Relaxed structures: Fm-3m Ar(110) on Cc Cu2SnS3(010)

2 cells of Ar(110) on 1 of Cu2SnS3(010), with [1-12] along [100]; the film is strained by +4.7% and +4.2% in the plane and −2.6% along its normal. The learned potential PET-MAD placed the film on the substrate, for up to three pairs of terminations. DFT then relaxed up to 6 Å on each side of the interface, with the rest of the substrate held and the rest of the film rigid, and the same atoms of each slab alone.

The interface (Ar20Cu16S24Sn8), relaxed in r2SCAN+rVV10:
68
Lattice="6.6126 0 0 2.2248 6.2501 0 0 0 53.76" pbc="T T F"
S 4.476 5.657 6.926
S 6.773 2.388 6.983
Sn 4.722 3.401 7.603
Cu 0.351 0.284 7.658
Cu 7.722 3.141 8.929
S 7.672 5.451 8.897
Cu 5.477 6.211 8.922
S 3.245 2.287 9.127
Sn 2.301 6.194 10.807
S 6.593 2.453 10.85
Cu 4.387 3.19 10.905
S 4.591 5.476 10.914
Cu 3.283 0.071 12.811
S 3.483 2.352 12.849
Sn 1.195 3.088 12.945
S 7.705 5.59 12.91
S 4.395 5.463 14.613
Cu 4.472 3.183 14.727
Cu 0.053 0.058 14.757
S 6.589 2.338 14.871
Sn 5.614 6.213 16.539
S 3.286 2.465 16.574
S 7.902 5.477 16.635
Cu 7.702 3.196 16.673
Cu 6.589 0.071 18.544
S 6.789 2.352 18.582
S 4.399 5.59 18.643
Sn 4.502 3.088 18.678
S 7.702 5.463 20.346
Cu 3.36 0.058 20.489
Cu 1.166 3.183 20.46
S 3.283 2.338 20.604
S 6.592 2.465 22.307
Sn 2.308 6.213 22.272
Cu 4.396 3.196 22.406
S 4.595 5.477 22.368
Cu 3.271 0.051 24.326
S 3.489 2.348 24.319
Sn 1.197 3.072 24.407
S 7.715 5.574 24.377
S 4.365 5.411 26.113
Cu 0.016 0.034 26.337
S 6.558 2.333 26.32
Cu 4.367 3.075 26.346
Sn 3.677 0.332 27.529
Cu 1.444 3.405 27.595
S 3.339 2.542 28.318
S 7.887 5.503 28.254
Ar 6.568 2.318 30.423
Ar 4.324 5.384 30.455
Ar 3.251 2.259 32.202
Ar 7.633 5.433 32.166
Ar 6.558 2.305 34.046
Ar 4.353 5.414 34.058
Ar 3.253 2.303 35.858
Ar 7.671 5.428 35.858
Ar 6.559 2.303 37.641
Ar 4.365 5.428 37.641
Ar 3.253 2.303 39.424
Ar 7.671 5.428 39.424
Ar 6.559 2.303 41.207
Ar 4.365 5.428 41.207
Ar 3.252 2.287 43.085
Ar 7.671 5.412 43.085
Ar 6.552 2.265 44.949
Ar 4.358 5.391 44.949
Ar 3.226 2.263 46.787
Ar 7.645 5.388 46.787

The strained slab of Fm-3m Ar(110) alone (Ar20), relaxed in r2SCAN+rVV10:
20
Lattice="6.6126 0 0 2.2248 6.2501 0 0 0 30.24" pbc="T T F"
Ar 6.6 2.218 6.887
Ar 4.406 5.321 6.888
Ar 3.31 2.187 8.651
Ar 7.724 5.326 8.67
Ar 6.645 2.23 10.568
Ar 4.433 5.37 10.578
Ar 3.302 2.323 12.425
Ar 7.721 5.448 12.425
Ar 6.608 2.323 14.208
Ar 4.414 5.448 14.208
Ar 3.302 2.323 15.991
Ar 7.721 5.448 15.991
Ar 6.608 2.323 17.774
Ar 4.414 5.448 17.774
Ar 3.302 2.307 19.651
Ar 7.72 5.432 19.651
Ar 6.601 2.285 21.515
Ar 4.407 5.41 21.515
Ar 3.275 2.283 23.353
Ar 7.694 5.408 23.353

The interface (Ar20Cu16S24Sn8), relaxed in r2SCAN+rVV10:
68
Lattice="6.6126 0 0 2.2248 6.2501 0 0 0 56" pbc="T T F"
S 7.853 5.85 6.984
Cu 5.997 5.852 7.97
Sn 6.596 0.063 9.064
S 6.681 2.545 9.217
S 4.474 5.455 9.383
Cu 4.704 3.302 9.872
Cu 5.567 6.237 11.237
S 3.438 2.267 11.324
Sn 1.182 3.097 11.343
S 7.761 5.602 11.28
S 4.395 5.463 13.025
Cu 4.472 3.183 13.139
Cu 0.053 0.058 13.169
S 6.589 2.338 13.283
S 3.286 2.465 14.986
S 7.902 5.477 15.047
Sn 5.614 6.213 14.951
Cu 7.702 3.196 15.085
Cu 6.589 0.071 16.956
S 6.789 2.352 16.994
Sn 4.502 3.088 17.09
S 4.399 5.59 17.055
S 7.702 5.463 18.758
Cu 3.36 0.058 18.901
Cu 1.166 3.183 18.872
S 3.283 2.338 19.016
S 6.592 2.465 20.719
Sn 2.308 6.213 20.684
Cu 4.396 3.196 20.818
S 4.595 5.477 20.78
Cu 3.283 0.071 22.688
S 3.483 2.352 22.726
Sn 1.195 3.088 22.823
S 7.705 5.59 22.787
S 4.395 5.463 24.49
Cu 0.053 0.058 24.634
Cu 4.472 3.183 24.605
S 6.575 2.321 24.73
S 7.849 5.378 26.45
Sn 5.59 6.223 26.437
S 3.333 2.482 26.497
Cu 1.129 3.087 26.537
Cu 0.242 0.217 27.884
S 6.636 2.356 28.402
S 4.441 5.674 28.553
Sn 4.355 3.186 28.722
Cu 1.567 2.715 29.812
S 3.418 2.681 30.811
Ar 0.502 0.354 31.872
Ar 6.178 4.878 31.927
Ar 4.511 1.232 34.279
Ar 2.238 4.04 34.271
Ar 1.2 0.943 35.714
Ar 5.586 4.298 35.707
Ar 5.191 0.053 37.859
Ar 2.997 3.178 37.859
Ar 1.885 0.053 39.642
Ar 6.304 3.178 39.642
Ar 5.191 0.053 41.425
Ar 2.997 3.178 41.425
Ar 1.885 0.053 43.208
Ar 6.304 3.178 43.208
Ar 5.191 0.037 45.086
Ar 2.997 3.162 45.086
Ar 1.878 0.015 46.95
Ar 6.296 3.14 46.95
Ar 5.165 0.013 48.787
Ar 2.971 3.138 48.787
